Relaxed point defects in WN4Si2 (P63/mmc)

Each is one defect in a periodic cell, named by the atoms that it adds and removes. Nearby atoms may have rearranged, and its site needn't be the most stable one. Unless it was free, the lattice is the bulk crystal's, which may come from another functional.

C in place of one N atom (CN71Si36W18, charge +1), loosely relaxed in r2SCAN+rVV10:
126
Lattice="8.6838 0 0 4.3419 7.5204 0 0 0 19.6825" pbc="T T T"
N 1.469 0.825 1.416
N 7.234 0.825 1.415
N 8.693 3.352 1.415
N 4.352 0.832 1.456
N 2.905 3.339 1.459
N 5.799 3.339 1.461
N 4.352 5.845 1.461
N 7.246 5.845 1.456
N 10.141 5.845 1.456
Si 2.899 1.663 1.929
Si 5.802 1.662 1.929
Si 8.692 1.665 1.903
Si 4.35 4.172 1.937
Si 7.249 4.17 1.93
Si 10.134 4.17 1.929
Si 5.798 6.684 1.931
Si 8.692 6.679 1.928
Si 11.586 6.685 1.93
N 2.901 1.658 3.678
N 5.791 1.658 3.678
C 8.69 1.662 3.7
N 4.345 4.169 3.684
N 7.241 4.173 3.679
N 10.132 4.173 3.678
N 5.797 6.674 3.681
N 8.689 6.675 3.678
N 11.578 6.675 3.679
W 1.44 2.491 4.92
W 4.343 2.488 4.924
W 7.241 2.492 4.918
W 5.791 5 4.924
W 8.683 5.003 4.921
W 11.572 5.003 4.924
W 4.341 7.51 4.921
W 7.241 7.508 4.921
W 10.127 7.506 4.921
N 2.906 1.652 6.166
N 5.786 1.653 6.166
N 8.687 1.662 6.181
N 4.345 4.169 6.164
N 7.246 4.179 6.166
N 10.129 4.181 6.167
N 5.806 6.674 6.166
N 8.689 6.675 6.165
N 11.57 6.673 6.166
Si 2.903 1.664 7.909
Si 5.796 1.664 7.908
Si 8.691 1.665 7.919
Si 4.349 4.172 7.908
Si 7.246 4.174 7.909
Si 10.138 4.174 7.909
Si 5.8 6.68 7.908
Si 8.691 6.679 7.913
Si 11.584 6.679 7.909
N 1.459 0.83 8.392
N 4.352 0.831 8.393
N 7.244 0.83 8.392
N 2.904 3.338 8.385
N 5.799 3.339 8.384
N 8.693 3.341 8.393
N 4.352 5.846 8.384
N 7.247 5.846 8.394
N 10.14 5.846 8.393
N 2.896 1.668 11.293
N 5.791 1.668 11.293
N 8.686 1.668 11.293
N 4.344 4.175 11.293
N 7.238 4.175 11.293
N 10.133 4.175 11.293
N 5.791 6.682 11.293
N 8.686 6.682 11.293
N 11.58 6.682 11.293
Si 1.451 0.834 11.779
Si 4.346 0.834 11.778
Si 7.24 0.834 11.779
Si 2.898 3.341 11.779
Si 5.793 3.341 11.779
Si 8.688 3.341 11.778
Si 4.346 5.848 11.779
Si 7.24 5.848 11.778
Si 10.135 5.848 11.778
N 1.455 0.838 13.519
N 4.35 0.838 13.518
N 7.244 0.838 13.519
N 2.902 3.345 13.518
N 5.797 3.345 13.518
N 8.691 3.345 13.519
N 4.35 5.852 13.518
N 7.244 5.852 13.518
N 10.139 5.852 13.518
W 0.011 0.006 14.764
W 2.906 0.006 14.763
W 5.801 0.006 14.763
W 1.459 2.513 14.764
W 4.353 2.512 14.763
W 7.248 2.513 14.764
W 2.906 5.019 14.763
W 5.801 5.02 14.763
W 8.695 5.019 14.763
N 1.455 0.838 16.008
N 4.35 0.838 16.007
N 7.244 0.839 16.008
N 2.902 3.345 16.007
N 5.797 3.345 16.007
N 8.692 3.345 16.008
N 4.35 5.852 16.007
N 7.244 5.852 16.007
N 10.139 5.852 16.007
Si 1.451 0.834 17.75
Si 4.345 0.835 17.748
Si 7.24 0.834 17.75
Si 2.898 3.341 17.747
Si 5.792 3.342 17.747
Si 8.687 3.342 17.75
Si 4.345 5.848 17.747
Si 7.24 5.848 17.748
Si 10.135 5.848 17.748
N 2.897 1.669 18.232
N 5.79 1.669 18.232
N 8.685 1.668 18.234
N 4.344 4.175 18.232
N 7.237 4.175 18.231
N 10.133 4.175 18.231
N 5.791 6.681 18.231
N 8.685 6.682 18.233
N 11.58 6.681 18.231

C in place of one N atom (CN151Si76W38, charge -1), loosely relaxed in r2SCAN+rVV10:
266
Lattice="10.1311 7.5204 0 -1.4473 12.534 0 2.8946 0 19.6825" pbc="T T T"
N 2.889 3.337 1.44
N -0.003 3.356 1.39
N 1.443 5.85 1.439
N 4.335 5.843 1.44
N 7.23 5.844 1.44
N 8.666 8.344 1.391
N -0.003 8.358 1.441
N 2.892 8.353 1.44
N 5.784 8.35 1.439
N 1.448 10.86 1.438
N 4.344 10.858 1.441
N 7.237 10.858 1.44
N 0.012 13.359 1.391
N 2.896 13.365 1.439
N 5.79 13.366 1.442
N 8.681 13.371 1.439
N 4.337 15.871 1.442
N 7.233 15.877 1.442
N 8.681 18.384 1.439
Si 1.436 4.171 1.932
Si 4.333 4.171 1.936
Si -0.004 6.685 1.933
Si 2.889 6.681 1.934
Si 5.784 6.68 1.933
Si 8.679 6.691 1.933
Si 1.445 9.192 1.934
Si 4.341 9.186 1.935
Si 7.241 9.183 1.933
Si 10.128 9.189 1.905
Si -0.002 11.705 1.932
Si 2.895 11.694 1.933
Si 5.793 11.693 1.936
Si 8.69 11.692 1.933
Si 1.438 14.196 1.933
Si 4.34 14.199 1.936
Si 7.236 14.204 1.936
Si 5.784 16.71 1.935
Si 8.68 16.716 1.936
N 1.445 4.181 3.664
N 4.338 4.174 3.668
N -0.002 6.688 3.666
N 2.891 6.684 3.666
N 5.782 6.68 3.666
N 8.677 6.681 3.664
N 1.447 9.191 3.666
N 4.339 9.188 3.666
N 7.231 9.187 3.664
C 10.129 9.189 3.678
N 0.002 11.695 3.664
N 2.898 11.694 3.665
N 5.79 11.696 3.668
N 8.682 11.702 3.664
N 1.449 14.201 3.664
N 4.342 14.202 3.667
N 7.234 14.207 3.667
N 5.784 16.709 3.667
N 8.681 16.713 3.668
W 1.44 2.504 4.924
W 2.89 5.013 4.921
W 5.783 5.01 4.921
W 1.444 7.521 4.921
W 4.338 7.517 4.921
W 7.229 7.516 4.92
W 10.128 7.521 4.924
W -0.001 10.026 4.921
W 2.893 10.025 4.921
W 5.786 10.022 4.922
W 8.685 10.024 4.924
W 1.449 12.53 4.919
W 4.341 12.531 4.921
W 7.236 12.535 4.922
W 10.128 12.535 4.92
W 2.892 15.035 4.921
W 5.786 15.039 4.921
W 8.681 15.042 4.921
W 7.231 17.546 4.921
N 2.903 1.658 6.178
N 1.441 4.191 6.178
N 4.338 4.175 6.175
N 2.891 6.684 6.176
N 5.783 6.68 6.176
N 8.667 6.68 6.178
N 1.447 9.191 6.176
N 4.339 9.188 6.176
N 7.225 9.179 6.178
N 10.129 9.189 6.19
N 0.013 11.693 6.178
N 2.897 11.695 6.176
N 5.789 11.696 6.175
N 8.686 11.711 6.178
N 4.342 14.202 6.176
N 7.235 14.207 6.176
N 10.129 14.208 6.176
N 5.785 16.709 6.176
N 8.681 16.712 6.175
Si 2.893 1.666 7.903
Si 1.443 4.177 7.903
Si 4.337 4.174 7.905
Si 2.89 6.682 7.907
Si 5.785 6.681 7.907
Si 8.679 6.683 7.903
Si 1.445 9.191 7.907
Si 4.34 9.188 7.907
Si 7.233 9.187 7.903
Si 10.129 9.189 7.912
Si 0 11.696 7.903
Si 2.894 11.695 7.907
Si 5.789 11.695 7.905
Si 8.683 11.698 7.904
Si 4.34 14.201 7.907
Si 7.235 14.204 7.907
Si 10.128 14.205 7.907
Si 5.785 16.71 7.907
Si 8.681 16.712 7.905
N 1.447 0.832 8.407
N 2.891 3.339 8.4
N 1.444 5.85 8.406
N 4.337 5.845 8.402
N 7.231 5.845 8.405
N 2.892 8.354 8.403
N 5.784 8.351 8.405
N 8.679 8.352 8.407
N 1.448 10.86 8.406
N 4.342 10.859 8.403
N 7.235 10.86 8.4
N 10.128 10.863 8.407
N 2.895 13.365 8.405
N 5.788 13.367 8.402
N 8.681 13.371 8.406
N 4.338 15.873 8.402
N 7.234 15.876 8.402
N 10.128 15.877 8.403
N 8.681 18.382 8.4
N 2.894 1.67 11.29
N 1.447 4.177 11.289
N 4.341 4.177 11.289
N 7.235 4.177 11.288
N 2.894 6.684 11.288
N 5.788 6.684 11.288
N 8.683 6.683 11.289
N 1.446 9.191 11.288
N 4.341 9.191 11.288
N 7.235 9.191 11.288
N 10.13 9.19 11.289
N 2.894 11.698 11.289
N 5.788 11.698 11.288
N 8.683 11.698 11.288
N 4.341 14.204 11.289
N 7.235 14.204 11.288
N 10.13 14.205 11.288
N 8.683 16.711 11.288
N 10.13 19.218 11.289
Si 2.894 3.341 11.773
Si 5.788 3.341 11.773
Si 1.446 5.848 11.772
Si 4.341 5.848 11.772
Si 7.235 5.848 11.772
Si 2.894 8.355 11.772
Si 5.788 8.355 11.771
Si 8.683 8.355 11.771
Si 11.578 8.355 11.773
Si 1.446 10.862 11.773
Si 4.341 10.862 11.772
Si 7.236 10.862 11.772
Si 10.13 10.862 11.772
Si 2.894 13.369 11.773
Si 5.788 13.369 11.772
Si 8.683 13.369 11.772
Si 7.235 15.876 11.772
Si 10.13 15.876 11.772
Si 8.683 18.382 11.772
N 2.894 3.341 13.508
N 5.788 3.341 13.508
N 1.446 5.847 13.507
N 4.341 5.847 13.507
N 7.235 5.847 13.507
N 2.893 8.354 13.507
N 5.788 8.354 13.507
N 8.683 8.354 13.507
N 11.577 8.354 13.508
N 1.446 10.861 13.508
N 4.341 10.861 13.507
N 7.235 10.861 13.507
N 10.13 10.861 13.507
N 2.893 13.368 13.508
N 5.788 13.368 13.507
N 8.682 13.368 13.507
N 7.235 15.875 13.507
N 10.13 15.875 13.507
N 8.683 18.382 13.508
W 4.341 2.505 14.761
W 2.894 5.012 14.761
W 5.789 5.013 14.76
W 8.684 5.012 14.76
W 1.447 7.519 14.76
W 4.342 7.519 14.76
W 7.236 7.519 14.76
W 10.131 7.519 14.761
W 2.894 10.026 14.76
W 5.789 10.026 14.76
W 8.683 10.026 14.76
W 11.578 10.026 14.761
W 1.447 12.533 14.761
W 4.341 12.533 14.761
W 7.236 12.533 14.76
W 10.131 12.533 14.76
W 5.789 15.04 14.76
W 8.683 15.04 14.76
W 10.131 17.546 14.76
N 2.893 3.341 16.014
N 5.789 3.342 16.013
N 4.341 5.848 16.013
N 7.236 5.848 16.013
N 10.13 5.847 16.013
N 2.894 8.354 16.013
N 5.788 8.355 16.013
N 8.682 8.354 16.013
N 11.577 8.354 16.014
N 1.446 10.86 16.013
N 4.341 10.861 16.013
N 7.235 10.861 16.013
N 10.129 10.862 16.012
N 2.894 13.368 16.014
N 5.788 13.368 16.013
N 8.682 13.368 16.013
N 11.577 13.369 16.013
N 7.235 15.875 16.013
N 10.13 15.875 16.013
Si 5.789 3.342 17.749
Si 4.342 5.849 17.749
Si 7.236 5.849 17.749
Si 10.131 5.849 17.749
Si 2.894 8.355 17.749
Si 5.789 8.356 17.748
Si 8.683 8.356 17.749
Si 1.446 10.861 17.749
Si 4.341 10.862 17.749
Si 7.235 10.863 17.748
Si 10.13 10.863 17.748
Si 5.788 13.37 17.749
Si 8.683 13.369 17.748
Si 11.577 13.369 17.749
Si 7.236 15.876 17.749
Si 10.13 15.875 17.749
Si 2.894 3.342 17.751
Si 11.577 8.355 17.751
Si 2.894 13.369 17.751
N 2.894 1.67 18.232
N 4.343 4.178 18.23
N 7.237 4.178 18.232
N 2.894 6.684 18.232
N 5.789 6.685 18.232
N 8.684 6.685 18.232
N 11.578 6.683 18.231
N 4.341 9.19 18.232
N 7.235 9.191 18.232
N 10.129 9.192 18.23
N 2.894 11.696 18.23
N 5.788 11.698 18.232
N 8.682 11.698 18.232
N 11.576 11.698 18.23
N 4.342 14.205 18.23
N 7.236 14.205 18.232
N 10.13 14.205 18.232
N 8.683 16.711 18.232
N 11.578 16.71 18.232

C in place of one N atom (CN151Si76W38, atomic moments summing to 0.9 μB), loosely relaxed in r2SCAN+rVV10:
266
Lattice="10.1311 7.5204 0 -1.4473 12.534 0 2.8946 0 19.6825" pbc="T T T"
N 2.889 3.338 1.447
N -0.004 3.354 1.403
N 1.444 5.848 1.446
N 4.336 5.844 1.447
N 7.231 5.843 1.447
N 8.667 8.345 1.403
N -0.004 8.355 1.447
N 2.891 8.353 1.447
N 5.783 8.351 1.447
N 1.447 10.858 1.446
N 4.341 10.859 1.447
N 7.235 10.858 1.447
N 0.01 13.359 1.403
N 2.895 13.366 1.447
N 5.788 13.366 1.449
N 8.68 13.369 1.447
N 4.338 15.872 1.449
N 7.233 15.875 1.449
N 8.68 18.382 1.446
Si 1.436 4.171 1.93
Si 4.335 4.171 1.934
Si -0.004 6.683 1.932
Si 2.889 6.681 1.933
Si 5.785 6.68 1.932
Si 8.679 6.688 1.93
Si 1.444 9.19 1.933
Si 4.339 9.187 1.934
Si 7.239 9.183 1.93
Si 10.127 9.188 1.906
Si -0.003 11.703 1.929
Si 2.893 11.695 1.933
Si 5.79 11.693 1.934
Si 8.687 11.692 1.93
Si 1.438 14.197 1.93
Si 4.339 14.2 1.935
Si 7.235 14.203 1.934
Si 5.784 16.709 1.935
Si 8.68 16.714 1.934
N 1.445 4.183 3.669
N 4.337 4.173 3.671
N -0.003 6.69 3.67
N 2.889 6.685 3.67
N 5.779 6.678 3.67
N 8.673 6.677 3.668
N 1.447 9.191 3.67
N 4.338 9.186 3.671
N 7.226 9.184 3.669
C 10.127 9.188 3.69
N 0.004 11.692 3.668
N 2.899 11.693 3.67
N 5.79 11.694 3.671
N 8.68 11.704 3.668
N 1.453 14.199 3.669
N 4.343 14.2 3.672
N 7.235 14.207 3.671
N 5.782 16.707 3.672
N 8.68 16.712 3.671
W 1.443 2.502 4.921
W 2.891 5.014 4.92
W 5.78 5.007 4.92
W 1.443 7.523 4.92
W 4.335 7.515 4.92
W 7.226 7.512 4.919
W 10.128 7.515 4.921
W -0.002 10.024 4.921
W 2.896 10.023 4.92
W 5.785 10.022 4.92
W 8.68 10.024 4.922
W 1.45 12.528 4.918
W 4.346 12.528 4.921
W 7.234 12.535 4.921
W 10.127 12.538 4.918
W 2.895 15.036 4.92
W 5.786 15.037 4.921
W 8.681 15.045 4.92
W 7.23 17.543 4.92
N 2.905 1.657 6.17
N 1.441 4.192 6.17
N 4.337 4.174 6.171
N 2.888 6.684 6.171
N 5.78 6.678 6.17
N 8.664 6.677 6.171
N 1.447 9.191 6.172
N 4.339 9.185 6.171
N 7.221 9.176 6.171
N 10.127 9.188 6.181
N 0.014 11.691 6.171
N 2.898 11.693 6.17
N 5.789 11.694 6.171
N 8.684 11.713 6.171
N 4.342 14.2 6.171
N 7.235 14.207 6.171
N 10.128 14.209 6.17
N 5.783 16.708 6.171
N 8.68 16.712 6.171
Si 2.892 1.665 7.902
Si 1.442 4.176 7.902
Si 4.337 4.173 7.906
Si 2.889 6.681 7.908
Si 5.784 6.68 7.907
Si 8.678 6.682 7.903
Si 1.444 9.19 7.908
Si 4.339 9.187 7.908
Si 7.233 9.186 7.903
Si 10.128 9.188 7.911
Si -0.001 11.696 7.903
Si 2.893 11.694 7.907
Si 5.789 11.694 7.907
Si 8.682 11.696 7.903
Si 4.339 14.2 7.907
Si 7.235 14.203 7.907
Si 10.127 14.204 7.907
Si 5.785 16.709 7.907
Si 8.68 16.712 7.907
N 1.446 0.831 8.399
N 2.89 3.338 8.391
N 1.443 5.848 8.397
N 4.337 5.845 8.394
N 7.231 5.845 8.397
N 2.891 8.353 8.395
N 5.785 8.351 8.397
N 8.679 8.351 8.399
N 1.446 10.86 8.397
N 4.341 10.859 8.394
N 7.235 10.858 8.392
N 10.128 10.862 8.399
N 2.894 13.365 8.396
N 5.788 13.366 8.394
N 8.681 13.369 8.397
N 4.338 15.872 8.394
N 7.233 15.875 8.394
N 10.128 15.875 8.395
N 8.681 18.382 8.392
N 2.894 1.67 11.284
N 1.447 4.177 11.283
N 4.341 4.177 11.283
N 7.236 4.177 11.283
N 2.894 6.684 11.283
N 5.788 6.684 11.283
N 8.683 6.684 11.283
N 1.447 9.191 11.283
N 4.341 9.191 11.283
N 7.236 9.191 11.283
N 10.131 9.191 11.283
N 2.894 11.698 11.283
N 5.788 11.698 11.283
N 8.683 11.698 11.283
N 4.341 14.204 11.283
N 7.236 14.205 11.283
N 10.131 14.205 11.283
N 8.683 16.711 11.283
N 10.13 19.218 11.284
Si 2.894 3.342 11.774
Si 5.789 3.342 11.773
Si 1.447 5.849 11.773
Si 4.341 5.849 11.773
Si 7.236 5.849 11.773
Si 2.894 8.356 11.773
Si 5.789 8.356 11.773
Si 8.683 8.356 11.772
Si 11.578 8.355 11.773
Si 1.447 10.862 11.773
Si 4.341 10.863 11.773
Si 7.236 10.863 11.773
Si 10.131 10.862 11.772
Si 2.894 13.369 11.774
Si 5.789 13.369 11.773
Si 8.684 13.369 11.773
Si 7.236 15.876 11.773
Si 10.13 15.876 11.773
Si 8.683 18.383 11.773
N 2.894 3.341 13.507
N 5.788 3.341 13.507
N 1.446 5.848 13.506
N 4.341 5.848 13.507
N 7.235 5.848 13.506
N 2.894 8.355 13.506
N 5.788 8.355 13.506
N 8.683 8.355 13.506
N 11.577 8.355 13.507
N 1.446 10.861 13.507
N 4.341 10.862 13.507
N 7.235 10.862 13.506
N 10.13 10.861 13.506
N 2.894 13.368 13.507
N 5.788 13.368 13.507
N 8.683 13.368 13.506
N 7.235 15.875 13.507
N 10.13 15.875 13.507
N 8.683 18.382 13.507
W 4.341 2.505 14.761
W 2.894 5.012 14.76
W 5.788 5.012 14.76
W 8.683 5.012 14.76
W 1.446 7.518 14.76
W 4.341 7.519 14.76
W 7.236 7.519 14.759
W 10.13 7.518 14.76
W 2.894 10.025 14.76
W 5.788 10.025 14.76
W 8.683 10.025 14.759
W 11.577 10.026 14.76
W 1.446 12.532 14.761
W 4.341 12.532 14.76
W 7.235 12.532 14.76
W 10.13 12.532 14.759
W 5.788 15.039 14.76
W 8.683 15.039 14.76
W 10.13 17.546 14.76
N 2.894 3.341 16.015
N 5.789 3.342 16.013
N 4.341 5.848 16.013
N 7.236 5.848 16.013
N 10.13 5.848 16.013
N 2.894 8.355 16.013
N 5.788 8.355 16.013
N 8.682 8.355 16.013
N 11.577 8.355 16.015
N 1.446 10.861 16.013
N 4.341 10.861 16.013
N 7.236 10.861 16.013
N 10.129 10.862 16.013
N 2.894 13.368 16.015
N 5.789 13.369 16.013
N 8.683 13.368 16.013
N 11.577 13.369 16.013
N 7.236 15.875 16.013
N 10.13 15.875 16.013
Si 5.789 3.342 17.747
Si 4.342 5.849 17.747
Si 7.236 5.849 17.747
Si 10.131 5.849 17.747
Si 2.894 8.356 17.747
Si 5.789 8.356 17.747
Si 8.684 8.356 17.747
Si 1.447 10.862 17.747
Si 4.341 10.863 17.747
Si 7.236 10.863 17.747
Si 10.131 10.863 17.747
Si 5.789 13.37 17.747
Si 8.684 13.37 17.747
Si 11.578 13.369 17.747
Si 7.236 15.876 17.747
Si 10.131 15.876 17.747
Si 2.894 3.342 17.75
Si 11.578 8.356 17.75
Si 2.894 13.369 17.75
N 2.894 1.671 18.237
N 4.343 4.178 18.235
N 7.236 4.178 18.236
N 2.894 6.685 18.236
N 5.789 6.685 18.236
N 8.683 6.685 18.236
N 11.578 6.683 18.235
N 4.341 9.191 18.236
N 7.236 9.191 18.236
N 10.13 9.192 18.235
N 2.894 11.697 18.235
N 5.789 11.698 18.236
N 8.683 11.698 18.236
N 11.577 11.699 18.235
N 4.342 14.205 18.235
N 7.236 14.205 18.237
N 10.131 14.205 18.237
N 8.683 16.711 18.237
N 11.578 16.711 18.236
